Relaxed structures from a DFT study of C on Ge's site next to N on Ge's site in Ge (Fd-3m); at the measured lattice

They can include metastable forms, forms that only their symmetry keeps from distorting, and reference structures, such as a clean host or a free molecule. Many lattices were held, and may come from another functional. Learned potentials proposed many of the starting structures, and made any amorphous part.

A supercell with the defect (1 C, 214 Ge and 1 N atoms, charge -3), relaxed in r2SCAN:
216
Lattice="-16.9712 0.0001 0 -0.0001 16.9732 0 0 0 -16.9735" pbc="T T T"
Ge -1.779 9.483 -16.581
Ge -16.588 11.763 -16.509
Ge -10.608 0.69 -16.268
Ge -4.944 0.721 -16.258
Ge -13.423 3.549 -16.26
Ge -7.778 3.55 -16.274
Ge -2.114 3.556 -16.266
Ge -16.257 6.399 -16.264
Ge -10.609 6.385 -16.268
Ge -4.91 6.403 -16.3
Ge -13.491 9.198 -16.269
Ge -7.736 9.215 -16.287
Ge -10.622 12.013 -16.271
Ge -4.812 12.022 -16.335
Ge -13.468 14.822 -16.279
Ge -7.763 14.838 -16.266
Ge -16.235 0.737 -16.245
Ge -2.026 14.926 -16.159
Ge -0.753 7.869 -14.956
Ge -3.397 10.547 -14.965
Ge -14.95 10.676 -14.95
Ge -12.009 2.122 -14.853
Ge -6.365 2.138 -14.853
Ge -14.854 4.967 -14.861
Ge -9.189 4.969 -14.859
Ge -3.533 4.976 -14.858
Ge -12.04 7.802 -14.869
Ge -6.33 7.793 -14.864
Ge -9.178 10.611 -14.872
Ge -12.038 13.433 -14.855
Ge -6.291 13.416 -14.912
Ge -0.604 13.387 -14.885
Ge -9.188 16.25 -14.853
Ge -0.702 2.142 -14.844
Ge -14.838 16.262 -14.84
Ge -3.526 16.299 -14.822
Ge -7.766 6.383 -13.454
Ge -2.095 6.413 -13.485
Ge -16.265 9.194 -13.487
Ge -10.607 9.201 -13.454
Ge -4.898 9.24 -13.496
Ge -13.481 12 -13.479
Ge -7.744 12.028 -13.472
Ge -2.115 12.038 -13.486
Ge -13.429 0.71 -13.43
Ge -7.776 0.703 -13.445
Ge -2.111 0.727 -13.413
Ge -10.601 3.546 -13.443
Ge -16.259 3.553 -13.43
Ge -4.941 3.551 -13.444
Ge -13.441 6.379 -13.443
Ge -16.262 14.844 -13.428
Ge -10.612 14.835 -13.439
Ge -4.938 14.842 -13.443
Ge -3.528 7.799 -12.057
Ge -12.037 10.619 -12.053
Ge -6.343 10.601 -12.053
Ge -0.705 10.615 -12.063
Ge -14.851 2.124 -12.015
Ge -9.191 2.121 -12.03
Ge -3.531 2.14 -12.016
Ge -12.026 4.959 -12.034
Ge -6.361 4.962 -12.035
Ge -0.713 4.98 -12.039
Ge -14.864 7.799 -12.041
Ge -9.19 7.788 -12.039
Ge -14.834 13.438 -12.025
Ge -9.179 13.427 -12.038
Ge -3.517 13.425 -12.037
Ge -12.018 16.258 -12.017
Ge -6.362 16.254 -12.035
Ge -0.694 16.267 -12.014
Ge -16.263 0.705 -10.591
Ge -10.607 0.704 -10.605
Ge -4.943 0.696 -10.617
Ge -13.438 3.543 -10.605
Ge -7.772 3.537 -10.62
Ge -2.109 3.548 -10.611
Ge -16.267 6.381 -10.612
Ge -10.607 6.371 -10.622
Ge -4.939 6.38 -10.632
Ge -13.438 9.198 -10.624
Ge -7.773 9.204 -10.627
Ge -2.112 9.203 -10.628
Ge -16.266 12.014 -10.624
Ge -10.622 12.019 -10.619
Ge -4.947 12.02 -10.624
Ge -13.433 14.843 -10.593
Ge -7.775 14.839 -10.607
Ge -2.115 14.839 -10.608
Ge -12.03 2.116 -9.191
Ge -6.365 2.109 -9.206
Ge -0.712 2.119 -9.185
Ge -9.198 4.946 -9.207
Ge -14.863 4.956 -9.195
Ge -3.536 4.956 -9.214
Ge -12.03 7.779 -9.206
Ge -6.365 7.779 -9.214
Ge -0.708 7.797 -9.192
Ge -14.847 10.612 -9.2
Ge -9.207 10.602 -9.211
Ge -3.532 10.607 -9.207
Ge -12.029 13.429 -9.172
Ge -6.357 13.423 -9.192
Ge -0.701 13.422 -9.192
Ge -14.855 16.252 -9.177
Ge -9.197 16.251 -9.192
Ge -3.533 16.25 -9.194
Ge -13.441 0.697 -7.768
Ge -7.78 0.692 -7.78
Ge -2.128 0.695 -7.771
Ge -16.268 3.529 -7.772
Ge -10.615 3.532 -7.779
Ge -4.953 3.534 -7.8
Ge -13.45 6.371 -7.78
Ge -7.787 6.367 -7.792
Ge -2.121 6.353 -7.793
Ge -16.253 9.199 -7.769
Ge -10.626 9.197 -7.783
Ge -4.948 9.183 -7.792
Ge -7.803 12.017 -7.793
Ge -2.12 12.008 -7.771
Ge -16.271 14.832 -7.755
Ge -10.609 14.843 -7.761
Ge -4.946 14.839 -7.768
Ge -13.468 12.023 -7.742
Ge -14.856 2.111 -6.353
Ge -9.202 2.108 -6.367
Ge -3.535 2.134 -6.375
Ge -12.037 4.946 -6.367
Ge -6.372 4.943 -6.381
Ge -0.697 4.958 -6.364
Ge -9.211 7.776 -6.373
Ge -3.537 7.755 -6.378
Ge -6.396 10.589 -6.398
Ge -6.359 16.26 -6.356
Ge -14.846 7.782 -6.345
Ge -12.042 10.597 -6.349
Ge -0.699 10.609 -6.348
Ge -14.914 13.405 -6.289
Ge -9.19 13.43 -6.346
Ge -3.525 13.43 -6.349
Ge -12.039 16.248 -6.349
Ge -0.718 16.251 -6.347
Ge -4.955 0.727 -4.955
Ge -7.795 3.534 -4.956
Ge -2.12 3.541 -4.952
Ge -4.955 6.338 -4.956
Ge -2.046 9.094 -4.981
Ge -7.791 9.176 -4.952
Ge -4.978 11.988 -4.988
Ge -16.27 0.693 -4.934
Ge -10.611 0.687 -4.945
Ge -13.44 3.525 -4.94
Ge -16.271 6.37 -4.933
Ge -10.63 6.366 -4.948
Ge -13.479 9.224 -4.909
Ge -10.623 12.017 -4.94
Ge -13.457 14.83 -4.924
Ge -7.755 14.833 -4.929
Ge -2.121 14.841 -4.903
Ge -16.334 11.985 -4.816
Ge -3.647 10.394 -3.686
Ge -12.029 2.102 -3.53
Ge -6.377 2.13 -3.533
Ge -0.7 2.134 -3.53
Ge -9.223 4.936 -3.54
Ge -14.838 4.962 -3.534
Ge -3.522 4.954 -3.526
Ge -6.406 7.719 -3.548
Ge -12.043 7.786 -3.535
Ge -0.614 7.811 -3.459
Ge -9.195 10.604 -3.534
Ge -12.051 13.407 -3.506
Ge -6.32 13.424 -3.508
Ge -14.881 16.233 -3.505
Ge -9.191 16.247 -3.529
Ge -3.539 16.297 -3.541
Ge -14.956 10.508 -3.407
Ge -0.831 13.411 -3.359
N -3.032 11.581 -2.378
C -2.357 12.599 -2.161
Ge -13.448 0.689 -2.114
Ge -7.791 0.709 -2.118
Ge -2.117 0.72 -2.11
Ge -10.629 3.528 -2.117
Ge -4.958 3.547 -2.123
Ge -16.261 3.553 -2.114
Ge -7.815 6.334 -2.121
Ge -13.471 6.402 -2.096
Ge -2.123 6.392 -2.128
Ge -4.975 9.07 -2.129
Ge -10.625 9.199 -2.116
Ge -13.511 12.014 -2.1
Ge -7.764 12.01 -2.118
Ge -10.616 14.833 -2.116
Ge -4.915 14.885 -2.096
Ge -16.271 14.82 -2.046
Ge -16.584 9.423 -1.83
Ge -14.939 7.864 -0.767
Ge -14.835 2.141 -0.705
Ge -9.202 2.127 -0.7
Ge -3.533 2.141 -0.704
Ge -12.028 4.976 -0.713
Ge -6.355 4.97 -0.702
Ge -0.703 4.979 -0.707
Ge -9.185 7.799 -0.71
Ge -12.056 10.608 -0.707
Ge -6.292 10.615 -0.746
Ge -9.186 13.424 -0.705
Ge -3.378 13.588 -0.681
Ge -12.033 16.247 -0.697
Ge -6.364 16.281 -0.699
Ge -0.678 16.31 -0.681
Ge -3.425 7.861 -0.649
Ge -14.941 13.342 -0.596
